Relaxed surfaces of Si2Te (Cmcm)

Miller indices refer to the conventional cell with roughly a = 4.0 Å, b = 20.8 Å, c = 3.9 Å. A slab's termination, or an adsorbate's site, needn't be the most stable one. Unless it was free, the lattice is the bulk crystal's, which may come from another functional.

A (010) slab with O added as an adsorbate (1 O, 8 Si and 4 Te atoms), relaxed in RPBE with the first 6 atoms held:
13
Lattice="3.8301 3.975 0 -3.8301 3.975 0 0 0 21.5866" pbc="T T F"
Te -0.958 3.975 5.839
Te 2.873 3.975 5.839
Si -2.873 3.975 7.513
Si 0.958 3.975 7.513
Si 0.958 1.987 8.845
Si 0.958 5.962 8.845
Si -0.958 2.089 10.182
Si -0.958 5.747 10.295
O 2.873 4.745 11.145
Si -0.958 3.821 11.71
Si 2.873 3.365 11.993
Te -2.75 3.347 13.49
Te 0.835 3.347 13.49

A (010) slab with CO added as an adsorbate (1 C, 1 O, 8 Si and 4 Te atoms), relaxed in RPBE with the first 6 atoms held:
14
Lattice="3.8301 3.975 0 -3.8301 3.975 0 0 0 21.5866" pbc="T T F"
Te -0.958 3.975 5.839
Te 2.873 3.975 5.839
Si -2.873 3.975 7.513
Si 0.958 3.975 7.513
Si 0.958 1.987 8.845
Si 0.958 5.962 8.845
Si -0.958 1.988 10.242
Si -0.958 5.962 10.242
Si -0.958 3.975 11.573
Si 2.873 3.975 11.572
Te -2.873 3.974 13.247
Te 0.958 3.974 13.247
C -0.958 5.594 17.546
O -0.958 6.622 18.038

A (010) slab (4 Si and 2 Te atoms), relaxed in r2SCAN+rVV10:
6
Lattice="3.8301 0 0 0 3.975 0 0 0 21.5279" pbc="T T F"
Te 2.873 0 7.14
Si 0.958 0 8.78
Si 0.958 1.987 10.078
Si 2.873 1.987 11.449
Si 2.873 0 12.748
Te 0.958 0 14.388
